Relaxed point defects in PbBiFSe2 (P4/nmm)

Each is one defect in a periodic cell, named by the atoms that it adds and removes. Nearby atoms may have rearranged, and its site needn't be the most stable one. Unless it was free, the lattice is the bulk crystal's, which may come from another functional.

Bi in place of one Pb atom (Bi17F16Pb15Se32, charge +1), loosely relaxed in r2SCAN+rVV10:
80
Lattice="8.283 8.283 0 -8.283 8.283 0 0 0 14.4045" pbc="T T T"
F -5.167 5.185 0.01
F -1.045 5.165 0.008
F 3.116 5.168 0.012
F -3.117 11.4 0.001
F -1.047 13.468 0.011
F -0.934 1.033 0.064
F 1.036 2.997 0.054
F -7.248 7.336 0.052
F -5.276 9.316 0.061
Pb -3.108 5.178 1.436
Pb 5.175 5.175 1.439
Bi 1.034 1.043 1.488
Pb 1.035 5.216 1.496
Pb -3.076 9.319 1.496
Pb 1.036 9.323 1.488
Pb 5.144 9.318 1.494
Pb 1.035 13.433 1.494
Se -0.941 3.007 2.659
Se -1.037 7.246 2.68
Se 3.105 7.245 2.681
Se -5.266 7.337 2.662
Se 7.334 7.335 2.663
Se -5.266 11.298 2.665
Se -1.039 11.39 2.681
Se 3.107 11.387 2.677
Bi -0.996 3.089 5.316
Bi -1.006 7.243 5.323
Bi 3.133 7.245 5.321
Bi -5.155 7.25 5.317
Bi -5.156 11.374 5.321
Bi -1.006 11.383 5.32
Bi 3.134 11.383 5.319
Bi -0.997 15.536 5.321
Se -3.125 5.175 5.644
Se 5.155 5.17 5.643
Se 1.014 1.033 5.736
Se 1.017 5.166 5.707
Se -3.13 9.315 5.708
Se 1.019 9.314 5.707
Se 5.161 9.314 5.709
Se 1.013 13.462 5.708
Se -1.021 3.101 8.681
Se -5.159 7.244 8.682
Se -1.021 7.24 8.697
Se 3.123 7.239 8.693
Se -5.163 11.382 8.684
Se -1.022 11.384 8.694
Se 3.124 11.384 8.696
Se -1.021 15.525 8.682
Bi 1.014 1.027 9.098
Bi -3.127 5.173 9.076
Bi 1.013 5.173 9.098
Bi 5.158 5.173 9.078
Bi -3.125 9.311 9.097
Bi 1.013 9.313 9.08
Bi 5.155 9.312 9.095
Bi 1.014 13.455 9.093
Se 1.036 1.035 11.722
Se -3.106 5.173 11.713
Se 1.035 5.159 11.737
Se -3.121 9.317 11.738
Se 1.036 9.317 11.722
Se 5.189 9.314 11.735
Se -3.107 13.458 11.715
Se 1.032 13.465 11.734
Pb -1.045 3.105 12.894
Pb 3.101 3.102 12.896
Pb -5.185 7.241 12.894
Pb 3.097 7.247 12.893
Pb -1.035 7.251 12.895
Pb -1.036 11.377 12.894
Pb 3.094 11.377 12.892
Pb -1.04 15.522 12.897
F -3.099 3.113 14.402
F -3.117 7.232 14.403
F 1.033 7.238 14.395
F 5.181 7.231 14.403
F -1.039 9.316 14.402
F 3.108 9.317 14.402
F 1.034 11.389 14.392

Pb in place of one F atom (Bi16F15Pb17Se32, charge +3), loosely relaxed in r2SCAN+rVV10:
80
Lattice="8.283 8.283 0 -8.283 8.283 0 0 0 14.4045" pbc="T T T"
F -1.045 5.166 0.016
F 5.144 7.246 0.006
F 1.07 7.273 0.02
F 3.117 9.313 0.025
F 1.068 11.355 0.021
F 5.147 11.369 0.015
F -1.039 13.456 0.015
F -3.243 7.637 0.062
F 7.228 9.311 0.078
F -3.196 11.072 0.067
F -0.995 9.316 0.197
Pb 1.114 5.077 1.36
Pb 5.133 5.164 1.426
Pb 1.103 13.542 1.389
Pb -3.148 5.144 1.455
Pb 1.125 9.313 1.576
Pb 5.114 9.302 1.577
Pb 0.736 1.021 1.764
Pb -2.705 9.29 2.245
Se -1.069 3.145 2.704
Se -0.916 7.119 2.745
Se 3.128 7.174 2.679
Se -5.169 7.267 2.669
Se -5.178 11.35 2.662
Se 3.146 11.444 2.69
Se -0.924 11.499 2.747
Se -1.081 15.465 2.703
Bi -5.149 7.237 5.285
Bi 3.163 7.233 5.318
Bi -5.148 11.387 5.276
Bi 3.166 11.392 5.333
Bi -1.02 3.102 5.363
Bi -0.942 7.213 5.402
Bi -0.94 11.414 5.402
Bi -1.018 15.519 5.354
Se -3.093 9.319 5.614
Se 1.022 1.034 5.694
Se -3.112 5.181 5.742
Se 1.048 9.314 5.704
Se 5.17 9.312 5.708
Se -3.117 13.441 5.739
Se 1.043 5.154 5.758
Se 1.042 13.474 5.765
Se -1.019 3.108 8.657
Se -1.048 7.282 8.655
Se 3.121 7.253 8.694
Se -1.04 11.368 8.661
Se 3.121 11.387 8.697
Se -1.018 15.533 8.653
Se 3.107 3.135 8.91
Bi 0.906 5.24 8.933
Se -5.177 7.228 8.88
Bi -3.159 5.129 9.015
Bi 5.14 5.236 9.01
Bi 0.92 13.407 8.953
Bi 0.945 1.037 9.098
Bi -3.229 9.326 9.061
Bi 0.961 9.325 9.112
Bi 5.095 9.324 9.081
Se 0.87 5.328 11.631
Se 0.898 13.32 11.637
Se 1.021 1.027 11.729
Se -3.044 5.096 11.677
Se 5.244 5.249 11.675
Se -3.04 9.311 11.706
Se 5.198 9.316 11.717
Se 0.968 9.306 11.756
Pb 2.968 3.624 12.195
Pb -5.294 6.728 12.303
Pb 3.125 7.336 12.894
Pb 3.118 11.277 12.889
Pb -1.01 3.048 12.991
Pb -0.998 15.562 12.989
Pb -1.065 7.329 13.111
Pb -1.046 11.307 13.086
Pb -4.769 9.383 14.032
F 3.106 5.12 14.243
F -5.16 5.222 14.264
F 1.059 2.995 14.389
F -7.236 7.309 14.389

Pb in place of one Se atom (Bi16F16Pb17Se31, charge -2), loosely relaxed in r2SCAN+rVV10:
80
Lattice="8.283 8.283 0 -8.283 8.283 0 0 0 14.4045" pbc="T T T"
Pb 1.036 1.04 1.392
Pb -3.102 5.178 1.483
Pb 1.037 5.187 1.477
Pb 5.183 5.183 1.482
Pb -3.096 9.32 1.477
Pb 1.041 9.321 1.487
Pb 5.175 9.32 1.473
Pb 1.037 13.454 1.475
Se -1.01 3.096 2.604
Se 3.068 3.089 2.607
Se -5.22 7.273 2.605
Se -1.012 15.546 2.605
Se -1.052 7.255 2.694
Se 3.122 7.252 2.692
Se -1.052 11.389 2.692
Se 3.124 11.39 2.693
Bi -0.952 3.134 5.251
Bi 3.029 3.117 5.253
Bi -5.255 7.24 5.251
Bi 3.181 7.248 5.342
Bi -1.084 7.254 5.343
Bi -1.085 11.387 5.342
Bi 3.181 11.394 5.343
Bi -0.954 15.506 5.251
Se 1.023 5.253 5.739
Se -3.154 9.319 5.73
Se 1.02 9.322 5.707
Se 5.192 9.32 5.731
Se 1.021 13.387 5.74
Se -3.126 5.189 5.764
Se 5.156 5.168 5.763
Pb 1.013 1.035 6.167
Se -1.044 7.275 8.721
Se 3.138 7.274 8.722
Se -1.044 11.368 8.726
Se 3.137 11.37 8.72
Se -1.008 3.134 8.827
Se 3.095 3.127 8.821
Se -5.188 7.233 8.819
Se -1.007 15.508 8.828
Bi -3.102 5.175 9.031
Bi 5.181 5.185 9.032
Bi -3.134 9.321 9.04
Bi 1.033 9.322 9.05
Bi 5.204 9.321 9.043
Bi 1.034 5.186 9.057
Bi 1.034 13.457 9.057
Bi -7.231 9.322 9.226
Se -3.104 5.182 11.688
Se 1.043 5.195 11.7
Se -3.105 9.319 11.69
Se 1.041 9.32 11.691
Se 5.187 9.321 11.689
Se 1.044 13.443 11.7
Se -3.104 13.459 11.689
Se -7.244 9.32 11.948
Pb -1.043 3.115 12.868
Pb 3.113 3.114 12.879
Pb -5.173 7.243 12.878
Pb -1.044 7.246 12.879
Pb 3.111 7.244 12.88
Pb 7.24 7.24 12.867
Pb -1.045 11.39 12.879
Pb 3.113 11.395 12.88
F 1.03 3.196 14.365
F -1.037 5.208 14.386
F 3.11 5.206 14.383
F -3.089 7.248 14.375
F 5.163 7.241 14.375
F 1.037 7.264 14.375
F -5.109 9.322 14.381
F -1.026 9.32 14.389
F 3.102 9.321 14.388
F 7.169 9.321 14.367
F -3.089 11.393 14.374
F 1.038 11.377 14.374
F 5.164 11.4 14.375
F -1.038 13.433 14.385
F 3.111 13.435 14.383
F 1.03 15.443 14.364

Pb in place of one Se atom (Bi16F16Pb17Se31, charge -1, atomic moments summing to 0.5 μB), loosely relaxed in r2SCAN+rVV10:
80
Lattice="8.283 8.283 0 -8.283 8.283 0 0 0 14.4045" pbc="T T T"
Pb -7.242 9.322 1.425
Pb -3.103 5.177 1.504
Pb 1.037 5.182 1.486
Pb 5.181 5.181 1.502
Pb -3.103 9.321 1.491
Pb 1.04 9.321 1.481
Pb 5.178 9.32 1.487
Pb 1.038 13.46 1.484
Se -1.008 3.095 2.628
Se 3.068 3.095 2.637
Se -5.215 7.268 2.634
Se -1.012 15.544 2.624
Se -1.048 7.26 2.682
Se 3.113 7.256 2.678
Se -1.046 11.383 2.679
Se 3.112 11.385 2.679
Bi -0.982 3.144 5.278
Bi 3.064 3.125 5.286
Bi -5.216 7.23 5.283
Bi -1.062 7.267 5.319
Bi 3.162 7.263 5.318
Bi -1.064 11.374 5.317
Bi 3.162 11.379 5.319
Bi -0.984 15.494 5.274
Se -3.123 5.18 5.677
Se 1.021 5.249 5.73
Se 5.156 5.174 5.68
Se -3.141 9.319 5.725
Se 1.015 9.322 5.706
Se 5.168 9.319 5.721
Se 1.016 13.391 5.73
Pb 1.013 1.038 6.153
Se -1.016 3.126 8.739
Se 3.108 3.121 8.745
Se -5.174 7.236 8.745
Se -1.039 7.259 8.706
Se 3.129 7.258 8.708
Se -1.038 11.384 8.705
Se 3.13 11.384 8.703
Se -1.015 15.521 8.738
Bi -3.104 5.173 9.058
Bi 1.035 5.183 9.063
Bi 5.18 5.185 9.058
Bi -3.116 9.321 9.052
Bi 1.035 9.322 9.061
Bi 5.188 9.322 9.051
Bi 1.035 13.458 9.063
Bi -7.237 9.324 9.292
Se -3.102 5.178 11.69
Se 1.04 5.178 11.697
Se -3.112 9.321 11.692
Se 1.04 9.32 11.7
Se 5.194 9.321 11.691
Se -3.102 13.46 11.688
Se 1.04 13.462 11.697
Se -7.243 9.322 11.934
Pb -1.061 3.132 12.91
Pb 3.131 3.134 12.91
Pb -5.154 7.224 12.911
Pb 7.222 7.224 12.908
Pb -1.039 7.252 12.889
Pb 3.104 7.251 12.886
Pb -1.038 11.385 12.887
Pb 3.105 11.388 12.886
F -3.119 3.119 14.384
F 1.035 3.183 14.375
F -1.043 5.204 14.394
F 3.115 5.201 14.39
F -3.093 7.244 14.383
F 5.164 7.238 14.383
F 1.037 7.26 14.372
F -5.121 9.323 14.389
F -1.035 9.32 14.388
F 3.109 9.32 14.386
F 7.189 9.321 14.382
F -3.093 11.397 14.382
F 1.038 11.38 14.372
F -1.043 13.437 14.392
F 3.116 13.44 14.39
F 1.035 15.46 14.373

Pb in place of one Bi atom (Bi15F16Pb17Se32, charge +1), loosely relaxed in r2SCAN+rVV10:
80
Lattice="8.283 8.283 0 -8.283 8.283 0 0 0 14.4045" pbc="T T T"
F 1.038 3.112 0.008
F -1.037 5.177 0.004
F 3.108 5.185 0.006
F -7.244 7.243 0.009
F -3.097 7.245 0
F -5.172 9.319 0.018
F 7.241 9.32 0.021
F 3.109 13.45 0.006
F -1.038 13.459 0.004
Pb 1.034 1.038 1.482
Pb -3.104 5.177 1.491
Pb 1.036 5.186 1.494
Pb 5.177 5.176 1.488
Pb -3.095 9.318 1.488
Pb 1.036 9.319 1.472
Pb 5.167 9.32 1.488
Pb 1.037 13.449 1.493
Se -1.025 3.091 2.679
Se -5.193 7.264 2.675
Se -1.041 7.254 2.681
Se 3.106 7.253 2.682
Se 7.257 7.262 2.67
Se -5.192 11.371 2.676
Se -1.041 11.385 2.681
Se 3.104 11.384 2.682
Bi -1.033 3.123 5.3
Bi -5.153 7.233 5.306
Bi -1.014 7.25 5.307
Bi 3.106 7.252 5.31
Bi -5.156 11.406 5.309
Bi -1.015 11.388 5.307
Bi 3.107 11.386 5.31
Bi -1.036 15.517 5.304
Se -3.118 5.177 5.692
Se 1.022 5.174 5.696
Se 5.168 5.179 5.69
Se -3.115 9.319 5.748
Se 1.02 9.32 5.74
Se 5.162 9.319 5.745
Se 1.021 13.466 5.692
Se 1.026 1.033 5.91
Se -1.008 3.119 8.609
Se 3.114 3.123 8.622
Se -5.167 7.226 8.619
Se -1.007 15.519 8.613
Se -1.039 7.246 8.686
Se 3.148 7.251 8.692
Se -1.037 11.394 8.685
Se 3.146 11.388 8.693
Pb 1.03 1.038 9.116
Bi -3.116 5.174 9.096
Bi 1.02 5.175 9.073
Bi 5.166 5.177 9.098
Bi -3.125 9.32 9.082
Bi 1.025 9.319 9.089
Bi 5.17 9.323 9.08
Bi 1.023 13.461 9.074
Se -3.103 5.175 11.72
Se 1.03 5.151 11.71
Se 5.182 5.184 11.724
Se -3.122 9.317 11.711
Se 1.038 9.318 11.72
Se 5.194 9.318 11.715
Se 1.028 13.496 11.706
Se -7.249 9.315 11.774
Pb -1.035 3.101 12.925
Pb 3.098 3.098 12.925
Pb -1.044 7.238 12.911
Pb 3.105 7.237 12.909
Pb -5.185 7.255 12.926
Pb 7.249 7.256 12.927
Pb -1.043 11.4 12.909
Pb 3.106 11.401 12.907
F 1.033 7.242 14.391
F 5.17 7.247 14.402
F -1.043 9.319 14.396
F 3.107 9.319 14.397
F -3.099 11.391 14.401
F 1.033 11.396 14.388
F 5.171 11.391 14.399

Pb in place of one Bi atom (Bi31F32Pb33Se64, charge -1), relaxed in r2SCAN+rVV10:
160
Lattice="-16.5661 0 0 0 -16.5661 0 -8.283 -8.283 14.4045" pbc="T T T"
F -13.465 -15.531 0
F -9.324 -15.53 -0.001
F -1.037 -15.531 -0.001
F -15.532 -13.46 0
F -7.249 -13.46 0.001
F -13.461 -11.388 -0.001
F -9.314 -11.398 0.014
F -5.189 -11.398 0.013
F -11.399 -9.31 0.013
F -7.248 -9.333 0.041
F -3.1 -9.309 0.012
F -13.464 -7.248 0
F -9.337 -7.248 0.042
F -5.164 -7.249 0.041
F -1.038 -7.247 0.001
F -11.399 -5.184 0.012
F -7.249 -5.159 0.042
F -3.099 -5.184 0.013
F -9.313 -3.097 0.013
F -5.188 -3.097 0.014
F -15.532 -1.034 -0.001
F -7.248 -1.033 0.001
Pb -15.533 -15.529 1.5
Pb -11.395 -15.528 1.489
Pb -7.249 -15.528 1.488
Pb -3.105 -15.528 1.489
Pb -15.532 -11.391 1.49
Pb -11.386 -11.382 1.49
Pb -7.25 -11.394 1.509
Pb -3.114 -11.381 1.488
Pb -15.532 -7.246 1.487
Pb -11.399 -7.246 1.509
Pb -7.25 -7.245 1.512
Pb -3.101 -7.246 1.509
Pb -15.533 -3.101 1.489
Pb -11.386 -3.109 1.489
Pb -7.25 -3.096 1.51
Pb -3.113 -3.109 1.489
Se -17.604 -17.606 2.673
Se -13.455 -17.607 2.67
Se -9.323 -17.593 2.684
Se -5.171 -17.594 2.686
Se -17.606 -13.455 2.67
Se -13.454 -13.456 2.674
Se -9.321 -13.466 2.686
Se -5.171 -13.466 2.683
Se -17.593 -9.323 2.683
Se -13.465 -9.322 2.686
Se -9.319 -9.32 2.691
Se -5.174 -9.32 2.692
Se -17.593 -5.174 2.685
Se -13.465 -5.172 2.683
Se -9.32 -5.174 2.691
Se -5.172 -5.173 2.692
Bi -17.602 -17.603 5.31
Bi -13.461 -17.602 5.307
Bi -9.323 -17.601 5.318
Bi -5.174 -17.602 5.321
Bi -17.602 -13.461 5.307
Bi -13.46 -13.459 5.311
Bi -9.323 -13.461 5.321
Bi -5.174 -13.462 5.318
Bi -17.601 -9.323 5.317
Bi -13.462 -9.323 5.321
Bi -9.321 -9.322 5.325
Bi -5.176 -9.322 5.326
Bi -17.601 -5.174 5.32
Bi -13.462 -5.174 5.318
Bi -9.321 -5.175 5.326
Bi -5.176 -5.176 5.326
Se -15.536 -15.537 5.599
Se -19.679 -19.681 5.682
Se -15.536 -19.678 5.687
Se -11.395 -19.681 5.679
Se -7.255 -19.677 5.685
Se -19.675 -15.539 5.686
Se -11.399 -15.538 5.687
Se -7.255 -15.538 5.687
Se -19.679 -11.397 5.68
Se -15.537 -11.4 5.685
Se -11.395 -11.396 5.681
Se -7.252 -11.401 5.685
Se -19.674 -7.257 5.686
Se -15.537 -7.255 5.687
Se -11.399 -7.255 5.684
Se -7.254 -7.256 5.675
Se -17.645 -17.639 8.686
Se -13.419 -17.637 8.678
Se -9.318 -17.588 8.702
Se -5.181 -17.59 8.706
Se -9.316 -13.455 8.705
Se -5.176 -13.458 8.705
Se -17.644 -13.411 8.676
Se -13.423 -13.417 8.687
Se -17.595 -9.312 8.703
Se -13.464 -9.307 8.705
Se -9.311 -9.303 8.698
Se -5.191 -9.3 8.703
Se -17.599 -5.173 8.703
Se -13.465 -5.169 8.702
Se -9.307 -5.18 8.703
Se -5.192 -5.183 8.699
Bi -19.665 -19.659 9.078
Bi -15.536 -19.652 9.084
Bi -11.401 -19.663 9.075
Bi -7.255 -19.681 9.082
Bi -19.657 -15.53 9.086
Pb -15.536 -15.532 9.082
Bi -11.416 -15.532 9.084
Bi -7.253 -15.529 9.09
Bi -19.669 -11.397 9.076
Bi -15.537 -11.41 9.083
Bi -11.408 -11.401 9.078
Bi -7.251 -11.379 9.081
Bi -19.689 -7.249 9.082
Bi -15.535 -7.247 9.089
Bi -11.385 -7.245 9.081
Bi -7.253 -7.247 9.065
Se -19.675 -19.668 11.719
Se -15.537 -19.666 11.719
Se -11.399 -19.668 11.717
Se -7.255 -19.672 11.718
Se -19.671 -15.531 11.72
Se -11.401 -15.53 11.72
Se -7.255 -15.531 11.721
Se -19.673 -11.394 11.718
Se -15.538 -11.396 11.718
Se -11.4 -11.393 11.719
Se -7.255 -11.387 11.717
Se -19.681 -7.247 11.718
Se -15.538 -7.247 11.72
Se -11.395 -7.247 11.717
Se -7.255 -7.247 11.712
Se -15.537 -15.53 11.802
Pb -21.748 -21.746 12.898
Pb -17.607 -21.735 12.906
Pb -13.459 -21.734 12.905
Pb -9.319 -21.746 12.896
Pb -21.736 -17.606 12.905
Pb -17.576 -17.575 12.912
Pb -13.489 -17.576 12.91
Pb -9.331 -17.606 12.906
Pb -21.736 -13.457 12.905
Pb -17.577 -13.488 12.913
Pb -13.491 -13.489 12.913
Pb -9.33 -13.458 12.905
Pb -21.747 -9.318 12.896
Pb -17.608 -9.329 12.906
Pb -13.46 -9.328 12.905
Pb -9.319 -9.318 12.898
F -13.461 -23.814 14.403
F -19.673 -21.741 14.403
F -11.391 -21.741 14.401
F -9.322 -19.672 14.403
F -23.815 -17.603 14.403
F -23.815 -13.457 14.402
F -21.746 -11.39 14.402
F -9.324 -11.391 14.403
F -19.674 -9.318 14.402
F -11.392 -9.319 14.402
